Relaxed structures from a DFT study of Sb on Ge's site at the 30° Shockley partial in Ge (Fd-3m)

They can include metastable forms and reference structures, such as a clean host or a free molecule. Learned potentials proposed many of the starting structures, and made any amorphous part.

The defect in the dipole's cell (Ge575Sb, charge +1), relaxed in r2SCAN:
576
Lattice="21.4749 -19.7064 0.976 20.3655 19.7064 -0.8394 0 0 16.0607" pbc="T T T"
Ge 12.515 9.417 -0.34
Ge 28.771 10.254 -0.28
Ge 17.226 6.142 -0.164
Ge 26.493 6.962 -0.19
Ge 26.473 9.411 -0.198
Ge 14.856 10.224 -0.216
Ge 14.895 12.695 -0.19
Ge 21.941 2.86 -0.055
Ge 17.279 3.684 -0.096
Ge 24.243 3.686 -0.082
Ge 24.188 6.139 -0.137
Ge 19.548 6.956 -0.135
Ge 19.53 9.414 -0.149
Ge 21.849 10.232 -0.145
Ge 21.858 12.69 -0.114
Ge 17.233 13.508 -0.123
Ge 24.172 13.512 -0.142
Ge 24.209 15.969 -0.074
Ge 17.296 15.968 -0.044
Ge 19.633 16.81 -0.021
Ge 19.743 -0.417 0.085
Ge 15.199 0.404 0.071
Ge 22.041 0.405 0.061
Ge 12.934 -0.43 0.152
Ge 12.97 -2.901 0.286
Ge 26.876 -2.862 0.262
Ge 29.303 -6.968 0.42
Ge 31.487 -3.659 0.429
Ge 10.748 -6.302 0.46
Ge 31.646 -6.142 0.519
Ge 10.742 -3.896 0.459
Ge 8.411 -7.022 0.585
Ge 6.144 -2.896 0.703
Sb 34.022 -2.832 0.878
Ge 6.205 -0.41 0.879
Ge 3.949 0.428 0.978
Ge 41.302 -0.424 1.114
Ge 39.02 0.425 1.176
Ge 4.234 2.886 1.204
Ge 6.603 3.686 1.283
Ge 34.279 -0.214 1.37
Ge 6.647 6.153 1.368
Ge 34.565 3.775 1.502
Ge 34.586 6.214 1.542
Ge 8.997 6.936 1.579
Ge 11.346 10.259 1.639
Ge 32.251 3.027 1.724
Ge 13.713 6.134 1.746
Ge 29.956 7.015 1.673
Ge 29.943 9.453 1.696
Ge 9.6 -0.654 1.793
Ge 11.434 2.809 1.752
Ge 13.754 3.668 1.831
Ge 27.666 6.157 1.805
Ge 16.042 6.954 1.827
Ge 16.034 9.417 1.808
Ge 25.316 10.226 1.819
Ge 25.316 12.676 1.845
Ge 18.458 2.861 1.937
Ge 25.416 2.867 1.925
Ge 20.77 3.68 1.941
Ge 27.708 3.703 1.86
Ge 20.714 6.135 1.882
Ge 23.027 6.954 1.872
Ge 23.005 9.408 1.859
Ge 18.363 10.232 1.855
Ge 18.384 12.693 1.891
Ge 20.708 13.516 1.904
Ge 30.081 -0.389 2.011
Ge 25.547 0.411 2.016
Ge 20.76 15.975 1.981
Ge 23.082 16.807 1.958
Ge 16.285 -0.42 2.133
Ge 23.248 -0.417 2.058
Ge 11.749 0.382 2.133
Ge 18.585 0.408 2.09
Ge 18.768 -16.808 2.196
Ge 21.092 -15.983 2.174
Ge 21.139 -13.524 2.249
Ge 21.063 -3.69 2.207
Ge 16.42 -2.875 2.224
Ge 23.374 -2.871 2.211
Ge 16.529 -12.683 2.308
Ge 23.466 -12.708 2.264
Ge 16.525 -10.233 2.333
Ge 23.478 -10.247 2.296
Ge 18.837 -9.417 2.293
Ge 25.807 -9.435 2.343
Ge 18.811 -6.963 2.279
Ge 25.79 -6.971 2.321
Ge 14.172 -6.164 2.347
Ge 21.123 -6.146 2.267
Ge 14.128 -3.71 2.291
Ge 28.056 -3.684 2.321
Ge 28.119 -6.15 2.404
Ge 9.583 -3.011 2.433
Ge 30.37 -2.814 2.419
Ge 32.209 0.678 2.386
Ge 30.489 -10.284 2.51
Ge 11.896 -9.458 2.458
Ge 11.882 -7.02 2.481
Ge 32.836 -6.958 2.578
Ge 7.257 -6.218 2.612
Ge 7.279 -3.779 2.656
Ge 35.198 -6.203 2.79
Ge 7.58 0.374 2.802
Ge 35.326 -3.747 3.006
Ge 37.662 -2.886 2.962
Ge 2.835 -0.427 2.979
Ge 0.552 0.418 3.042
Ge 37.911 -0.425 3.182
Ge 35.664 0.43 3.316
Ge 7.802 2.822 3.272
Ge 35.707 2.913 3.463
Ge 10.176 6.078 3.623
Ge 33.43 7.016 3.57
Ge 10.173 3.582 3.685
Ge 31.093 3.9 3.702
Ge 31.09 6.304 3.696
Ge 12.511 6.934 3.724
Ge 12.516 9.419 3.68
Ge 28.789 10.238 3.735
Ge 26.505 6.968 3.822
Ge 26.479 9.418 3.816
Ge 14.856 10.228 3.805
Ge 14.885 12.698 3.844
Ge 14.949 2.853 3.883
Ge 28.867 2.895 3.865
Ge 17.272 3.677 3.922
Ge 24.252 3.684 3.931
Ge 17.22 6.137 3.853
Ge 24.2 6.139 3.876
Ge 19.542 6.953 3.881
Ge 19.529 9.412 3.865
Ge 21.848 10.233 3.869
Ge 21.865 12.691 3.899
Ge 17.223 13.513 3.902
Ge 24.183 13.513 3.871
Ge 24.23 15.972 3.935
Ge 28.901 0.423 3.998
Ge 21.949 2.862 3.958
Ge 17.293 15.974 4.002
Ge 19.625 16.809 4.009
Ge 19.792 -0.414 4.087
Ge 26.635 -0.413 4.077
Ge 15.073 0.401 4.12
Ge 22.09 0.408 4.063
Ge 22.223 -16.815 4.174
Ge 17.646 -15.969 4.231
Ge 24.562 -15.987 4.197
Ge 17.592 -3.695 4.232
Ge 24.548 -3.697 4.245
Ge 19.893 -2.869 4.203
Ge 12.766 -0.456 4.231
Ge 17.675 -13.514 4.297
Ge 24.62 -13.526 4.275
Ge 19.991 -12.697 4.267
Ge 26.96 -12.716 4.341
Ge 19.993 -10.24 4.297
Ge 22.313 -9.425 4.3
Ge 15.345 -6.97 4.342
Ge 22.288 -6.968 4.285
Ge 24.609 -6.154 4.313
Ge 17.65 -6.148 4.288
Ge 12.971 -2.903 4.308
Ge 26.859 -2.861 4.29
Ge 13.069 -10.26 4.434
Ge 26.983 -10.247 4.365
Ge 15.368 -9.419 4.351
Ge 29.327 -6.953 4.438
Ge 29.323 -9.436 4.487
Ge 10.7 -6.173 4.485
Ge 31.667 -6.103 4.542
Ge 10.684 -3.71 4.491
Ge 31.682 -3.61 4.474
Ge 8.408 -7.021 4.602
Ge 6.188 -2.926 4.708
Ge 6.403 -0.459 4.824
Ge 34.063 -2.845 4.916
Ge 4.102 0.408 4.942
Ge 32.306 0.65 4.944
Ge 41.238 -0.425 5.177
Ge 4.257 2.877 5.208
Ge 34.445 -0.41 5.27
Ge 38.954 0.42 5.257
Ge 6.618 3.678 5.277
Ge 6.657 6.148 5.372
Ge 34.585 3.79 5.49
Ge 32.29 3.004 5.607
Ge 34.593 6.225 5.554
Ge 9.002 6.936 5.589
Ge 29.951 7.023 5.744
Ge 29.942 9.458 5.741
Ge 11.345 10.266 5.656
Ge 11.403 2.791 5.782
Ge 13.702 6.121 5.765
Ge 27.661 6.16 5.828
Ge 16.035 6.945 5.844
Ge 16.032 9.409 5.822
Ge 25.314 10.223 5.835
Ge 30.259 -0.364 5.927
Ge 18.463 2.862 5.948
Ge 25.41 2.868 5.949
Ge 13.737 3.65 5.851
Ge 27.701 3.706 5.87
Ge 20.717 6.136 5.894
Ge 23.029 6.953 5.882
Ge 23.004 9.407 5.872
Ge 18.362 10.227 5.87
Ge 18.388 12.688 5.902
Ge 25.311 12.672 5.866
Ge 20.713 13.514 5.916
Ge 20.773 3.681 5.953
Ge 20.774 15.972 5.992
Ge 23.096 16.808 5.966
Ge 16.323 -0.421 6.098
Ge 23.221 -0.418 6.106
Ge 18.613 0.408 6.071
Ge 25.51 0.413 6.081
Ge 18.76 -16.811 6.223
Ge 21.085 -15.981 6.198
Ge 21.059 -3.691 6.226
Ge 16.424 -2.876 6.23
Ge 23.368 -2.872 6.231
Ge 21.136 -13.522 6.268
Ge 16.534 -12.678 6.319
Ge 23.462 -12.701 6.283
Ge 16.527 -10.229 6.348
Ge 23.48 -10.24 6.312
Ge 18.838 -9.416 6.31
Ge 18.809 -6.962 6.299
Ge 25.801 -6.961 6.335
Ge 21.121 -6.146 6.286
Ge 14.134 -3.713 6.312
Ge 28.096 -3.664 6.326
Ge 11.574 0.356 6.255
Ge 11.897 -9.462 6.445
Ge 25.811 -9.426 6.36
Ge 11.886 -7.026 6.443
Ge 14.178 -6.167 6.355
Ge 28.133 -6.135 6.413
Ge 30.43 -2.799 6.394
Ge 30.493 -10.284 6.523
Ge 32.838 -6.954 6.593
Ge 7.25 -6.223 6.633
Ge 9.55 -3 6.582
Ge 7.257 -3.787 6.704
Ge 35.183 -6.164 6.812
Ge 35.233 -3.693 6.921
Ge 2.905 -0.424 6.937
Ge 7.393 0.412 6.927
Ge 37.593 -2.883 6.98
Ge 0.621 0.419 7.013
Ge 37.747 -0.414 7.244
Ge 9.53 -0.648 7.257
Ge 7.765 2.845 7.305
Ge 35.447 0.455 7.369
Ge 35.659 2.922 7.48
Ge 10.167 6.083 7.642
Ge 33.432 7.018 7.585
Ge 10.154 3.589 7.707
Ge 31.153 3.708 7.696
Ge 31.139 6.17 7.701
Ge 12.506 6.935 7.74
Ge 12.516 9.418 7.691
Ge 26.493 6.963 7.84
Ge 26.473 9.412 7.832
Ge 14.856 10.229 7.814
Ge 28.771 10.256 7.752
Ge 14.886 12.7 7.839
Ge 29.066 0.449 7.95
Ge 14.964 2.852 7.894
Ge 28.866 2.897 7.873
Ge 17.279 3.683 7.934
Ge 24.242 3.686 7.948
Ge 17.227 6.14 7.866
Ge 24.188 6.139 7.893
Ge 19.548 6.955 7.895
Ge 19.53 9.413 7.881
Ge 21.849 10.231 7.885
Ge 21.859 12.689 7.917
Ge 17.225 13.514 7.907
Ge 24.173 13.512 7.889
Ge 21.94 2.86 7.975
Ge 17.29 15.975 7.987
Ge 24.213 15.968 7.956
Ge 19.629 16.809 8.011
Ge 19.743 -0.416 8.115
Ge 26.76 -0.41 8.058
Ge 15.199 0.404 8.102
Ge 22.04 0.405 8.091
Ge 22.239 -16.815 8.182
Ge 24.577 -15.989 8.201
Ge 17.582 -3.692 8.249
Ge 19.883 -2.871 8.22
Ge 12.934 -0.43 8.182
Ge 17.618 -15.978 8.25
Ge 17.663 -13.519 8.314
Ge 24.627 -13.527 8.283
Ge 19.982 -12.701 8.284
Ge 19.993 -10.243 8.313
Ge 22.314 -9.424 8.316
Ge 22.295 -6.965 8.298
Ge 17.638 -6.148 8.305
Ge 24.617 -6.149 8.325
Ge 24.561 -3.689 8.254
Ge 12.97 -2.901 8.316
Ge 26.883 -2.862 8.293
Ge 26.967 -12.724 8.35
Ge 26.986 -10.252 8.378
Ge 15.361 -9.426 8.367
Ge 15.333 -6.976 8.36
Ge 13.051 -10.242 8.45
Ge 29.323 -9.435 8.5
Ge 29.325 -6.951 8.452
Ge 10.748 -6.302 8.491
Ge 10.741 -3.896 8.49
Ge 31.666 -3.596 8.488
Ge 8.411 -7.021 8.616
Ge 31.66 -6.093 8.554
Ge 6.147 -2.895 8.733
Ge 34.035 -2.829 8.91
Ge 6.206 -0.41 8.909
Ge 3.951 0.429 9.009
Ge 41.299 -0.425 9.144
Ge 39.016 0.42 9.206
Ge 4.235 2.887 9.235
Ge 6.604 3.687 9.313
Ge 34.261 -0.382 9.384
Ge 6.648 6.154 9.398
Ge 34.563 3.773 9.53
Ge 34.585 6.212 9.572
Ge 8.997 6.937 9.608
Ge 29.956 7.015 9.704
Ge 29.943 9.453 9.727
Ge 11.346 10.264 9.667
Ge 9.601 -0.654 9.824
Ge 11.434 2.809 9.782
Ge 32.258 3.005 9.751
Ge 13.713 6.133 9.775
Ge 27.666 6.158 9.835
Ge 16.035 9.413 9.832
Ge 25.316 10.226 9.85
Ge 13.754 3.668 9.861
Ge 27.707 3.704 9.889
Ge 20.714 6.135 9.913
Ge 16.043 6.951 9.856
Ge 23.027 6.954 9.902
Ge 23.005 9.408 9.889
Ge 18.363 10.232 9.884
Ge 18.383 12.694 9.915
Ge 25.317 12.675 9.876
Ge 20.708 13.515 9.933
Ge 30.088 -0.389 10.045
Ge 25.546 0.412 10.044
Ge 18.458 2.861 9.967
Ge 25.415 2.867 9.955
Ge 20.77 3.68 9.972
Ge 20.764 15.973 10.006
Ge 23.084 16.806 9.987
Ge 23.247 -0.417 10.087
Ge 18.584 0.408 10.12
Ge 18.768 -16.813 10.226
Ge 21.091 -15.984 10.204
Ge 21.061 -3.691 10.236
Ge 23.372 -2.871 10.237
Ge 16.285 -0.42 10.163
Ge 11.749 0.382 10.163
Ge 21.139 -13.525 10.279
Ge 16.527 -12.684 10.338
Ge 23.466 -12.708 10.294
Ge 23.479 -10.247 10.325
Ge 18.836 -9.418 10.323
Ge 18.81 -6.964 10.309
Ge 21.122 -6.146 10.296
Ge 14.127 -3.71 10.322
Ge 28.076 -3.683 10.343
Ge 16.419 -2.875 10.255
Ge 16.525 -10.234 10.364
Ge 25.808 -9.434 10.372
Ge 25.793 -6.971 10.35
Ge 14.172 -6.164 10.377
Ge 28.121 -6.148 10.429
Ge 30.396 -2.818 10.414
Ge 32.237 0.647 10.386
Ge 30.491 -10.283 10.537
Ge 11.895 -9.457 10.488
Ge 11.882 -7.019 10.511
Ge 9.584 -3.011 10.464
Ge 32.843 -6.956 10.594
Ge 7.257 -6.217 10.643
Ge 7.28 -3.779 10.687
Ge 35.192 -6.17 10.808
Ge 7.58 0.374 10.833
Ge 35.246 -3.701 10.883
Ge 37.614 -2.894 10.975
Ge 2.836 -0.427 11.009
Ge 0.552 0.418 11.07
Ge 37.897 -0.436 11.205
Ge 35.641 0.404 11.304
Ge 7.802 2.822 11.302
Ge 35.7 2.89 11.482
Ge 33.428 7.016 11.598
Ge 10.173 3.581 11.715
Ge 31.096 3.889 11.724
Ge 10.176 6.077 11.652
Ge 31.091 6.296 11.724
Ge 12.516 9.416 11.704
Ge 12.511 6.932 11.754
Ge 26.479 9.418 11.847
Ge 14.856 10.224 11.826
Ge 28.789 10.238 11.765
Ge 14.886 12.692 11.843
Ge 14.949 2.853 11.913
Ge 28.866 2.896 11.893
Ge 17.22 6.136 11.883
Ge 24.199 6.139 11.907
Ge 19.542 6.953 11.911
Ge 26.505 6.968 11.852
Ge 19.529 9.412 11.894
Ge 21.848 10.232 11.9
Ge 21.865 12.691 11.928
Ge 17.222 13.512 11.927
Ge 24.183 13.513 11.901
Ge 28.894 0.426 12.019
Ge 21.949 2.862 11.989
Ge 17.271 3.677 11.953
Ge 24.251 3.684 11.961
Ge 17.289 15.974 11.998
Ge 24.23 15.972 11.965
Ge 19.622 16.808 12.028
Ge 19.792 -0.414 12.117
Ge 26.631 -0.413 12.105
Ge 22.089 0.408 12.093
Ge 22.223 -16.816 12.203
Ge 24.562 -15.987 12.226
Ge 19.893 -2.869 12.233
Ge 15.073 0.401 12.151
Ge 17.637 -15.977 12.258
Ge 17.672 -13.52 12.325
Ge 24.619 -13.527 12.305
Ge 19.988 -12.701 12.296
Ge 19.992 -10.243 12.327
Ge 22.311 -9.427 12.329
Ge 22.287 -6.969 12.314
Ge 24.608 -6.156 12.34
Ge 17.649 -6.148 12.318
Ge 17.592 -3.695 12.262
Ge 24.545 -3.698 12.268
Ge 12.971 -2.903 12.339
Ge 26.855 -2.862 12.301
Ge 12.766 -0.456 12.262
Ge 26.959 -12.718 12.371
Ge 26.982 -10.248 12.394
Ge 15.367 -9.42 12.381
Ge 15.344 -6.97 12.372
Ge 13.068 -10.26 12.463
Ge 29.322 -9.438 12.515
Ge 29.325 -6.956 12.463
Ge 10.7 -6.173 12.516
Ge 10.684 -3.71 12.522
Ge 31.675 -3.613 12.484
Ge 8.408 -7.022 12.633
Ge 31.665 -6.105 12.556
Ge 6.189 -2.926 12.739
Ge 34.063 -2.845 12.868
Ge 6.402 -0.459 12.855
Ge 4.101 0.407 12.972
Ge 32.304 0.643 12.952
Ge 41.235 -0.426 13.203
Ge 4.256 2.876 13.238
Ge 34.441 -0.417 13.282
Ge 38.95 0.419 13.273
Ge 6.617 3.676 13.307
Ge 6.656 6.146 13.402
Ge 34.583 3.785 13.506
Ge 32.29 2.994 13.632
Ge 34.592 6.221 13.58
Ge 9.002 6.933 13.618
Ge 11.344 10.257 13.683
Ge 11.403 2.791 13.813
Ge 13.702 6.121 13.795
Ge 29.952 7.02 13.77
Ge 16.031 9.411 13.848
Ge 29.943 9.456 13.769
Ge 30.253 -0.353 13.948
Ge 13.737 3.65 13.881
Ge 27.701 3.706 13.898
Ge 20.717 6.136 13.925
Ge 27.66 6.159 13.858
Ge 16.035 6.946 13.874
Ge 23.029 6.953 13.913
Ge 23.004 9.407 13.903
Ge 18.362 10.226 13.899
Ge 25.314 10.223 13.866
Ge 18.388 12.688 13.926
Ge 25.31 12.672 13.897
Ge 20.713 13.514 13.945
Ge 18.463 2.862 13.979
Ge 25.41 2.868 13.979
Ge 20.773 3.681 13.984
Ge 20.769 15.973 14.016
Ge 23.093 16.807 13.994
Ge 16.323 -0.421 14.128
Ge 23.219 -0.419 14.136
Ge 18.613 0.408 14.102
Ge 25.508 0.413 14.109
Ge 18.758 -16.813 14.248
Ge 21.084 -15.983 14.226
Ge 21.134 -13.524 14.297
Ge 16.533 -12.679 14.346
Ge 23.46 -12.704 14.313
Ge 23.477 -10.242 14.341
Ge 18.837 -9.417 14.34
Ge 18.808 -6.963 14.329
Ge 21.12 -6.147 14.315
Ge 14.134 -3.714 14.343
Ge 21.059 -3.692 14.255
Ge 28.064 -3.673 14.345
Ge 16.425 -2.877 14.261
Ge 23.368 -2.873 14.258
Ge 11.574 0.356 14.286
Ge 16.526 -10.231 14.378
Ge 25.808 -9.431 14.389
Ge 25.794 -6.965 14.364
Ge 14.178 -6.167 14.385
Ge 28.126 -6.143 14.436
Ge 30.384 -2.795 14.371
Ge 11.897 -9.463 14.475
Ge 11.887 -7.026 14.474
Ge 30.49 -10.288 14.551
Ge 32.831 -6.963 14.606
Ge 9.55 -3 14.613
Ge 7.249 -6.224 14.664
Ge 7.256 -3.788 14.735
Ge 35.189 -6.212 14.826
Ge 35.303 -3.751 14.799
Ge 37.63 -2.88 14.996
Ge 2.904 -0.425 14.966
Ge 0.619 0.418 15.04
Ge 7.393 0.412 14.957
Ge 9.529 -0.648 15.288
Ge 37.757 -0.41 15.271
Ge 7.765 2.845 15.336
Ge 35.462 0.474 15.361
Ge 35.661 2.939 15.502
Ge 33.433 7.015 15.613
Ge 10.154 3.588 15.737
Ge 31.152 3.707 15.72
Ge 10.166 6.082 15.673
Ge 31.138 6.169 15.729
Ge 12.506 6.933 15.771
Ge 14.964 2.852 15.925
Ge 28.865 2.898 15.903
Ge 29.062 0.45 15.974
Ge 26.756 -0.41 16.087
Ge 22.237 -16.816 16.211
Ge 24.575 -15.991 16.231
Ge 17.624 -15.974 16.277
Ge 17.664 -13.516 16.343
Ge 24.624 -13.53 16.313
Ge 19.983 -12.7 16.314
Ge 19.993 -10.242 16.343
Ge 22.313 -9.425 16.346
Ge 22.293 -6.966 16.329
Ge 17.638 -6.148 16.335
Ge 17.583 -3.693 16.279
Ge 24.556 -3.69 16.285
Ge 19.885 -2.871 16.251
Ge 26.965 -12.729 16.38
Ge 26.979 -10.258 16.408
Ge 15.361 -9.427 16.397
Ge 15.333 -6.976 16.391
Ge 24.616 -6.15 16.356
Ge 13.051 -10.244 16.48
Ge 29.316 -9.449 16.53
